Relaxed point defects in LiCuTa2O6 (R3)

Each is one defect in a periodic cell, named by the atoms that it adds and removes. Nearby atoms may have rearranged, and its site needn't be the most stable one. Unless it was free, the lattice is the bulk crystal's, which may come from another functional.

One O vacancy (Cu8Li8O47Ta16), relaxed in r2SCAN:
79
Lattice="5.1737 8.961 0 5.1737 -8.961 0 0 5.974 -9.2953" pbc="T T T"
Ta 7.649 1.366 -9.203
Ta 5.191 -2.93 -9.123
Ta 2.625 1.529 -9.145
Cu 8.479 3.741 -9.077
Ta 5.213 5.983 -9.149
O 5.855 -1.434 -8.126
O 3.59 0.204 -8.121
O 6.123 1.359 -8.094
O 3.255 3.034 -8.125
O 1.007 4.71 -8.119
O 6.129 4.708 -8.086
O 3.557 5.827 -8.131
O 8.73 5.811 -8.137
O 5.822 7.529 -8.141
O 3.559 9.219 -8.107
O 6.162 10.297 -8.131
Li 5.168 3.023 -7.503
Li 2.614 7.492 -7.458
Li 7.764 7.485 -7.527
Li 5.31 11.973 -7.402
Ta 2.611 4.538 -6.888
Ta 5.234 8.99 -6.888
Ta 5.161 0.004 -6.838
Ta 7.726 4.5 -6.798
Cu 7.822 1.603 -6.087
O 1.552 3.255 -5.854
O 9.379 4.227 -5.874
O 7.149 6.113 -5.878
O 4.617 10.546 -5.869
O 4.151 -1.274 -5.83
O 6.823 -0.199 -5.842
Cu 2.587 1.555 -5.761
O 4.589 1.555 -5.824
O 6.716 3.196 -5.846
O 4.232 4.238 -5.837
Cu 5.133 6.012 -5.763
O 2.021 6.069 -5.841
O 4.146 7.745 -5.846
O 6.826 8.748 -5.838
Cu 5.196 -2.988 -5.736
Ta 5.173 -5.976 -4.463
Ta 2.572 -1.504 -4.462
Ta 7.781 -1.44 -4.473
Ta 5.154 3.001 -4.457
O 5.818 -4.431 -3.52
O 3.558 -2.798 -3.494
O 6.141 -1.64 -3.482
O 3.268 0.031 -3.499
O 8.428 0.045 -3.467
O 0.973 1.668 -3.489
O 6.153 1.692 -3.48
O 3.53 2.818 -3.484
O 8.727 2.825 -3.481
O 5.844 4.513 -3.496
O 3.578 6.192 -3.481
O 6.13 7.31 -3.462
Li 2.581 4.514 -2.888
Li 5.21 0.01 -2.849
Li 7.783 4.493 -2.823
Li 5.152 8.976 -2.829
Ta 2.614 1.445 -2.267
Ta 5.234 -2.944 -2.241
Ta 7.74 1.484 -2.222
Ta 5.159 5.965 -2.226
O 1.948 3.03 -1.27
O 4.121 4.661 -1.251
Cu 5.106 -5.956 -1.168
O 4.141 -4.219 -1.209
O 6.784 -3.288 -1.237
O 4.597 -1.411 -1.207
O 1.548 0.222 -1.21
O 6.691 0.287 -1.191
O 9.396 1.224 -1.204
O 4.19 1.284 -1.186
O 7.206 3.057 -1.193
O 6.805 5.726 -1.2
Cu 2.601 -1.487 -1.084
Cu 5.215 3.013 -1.073
O 4.611 7.482 -1.142
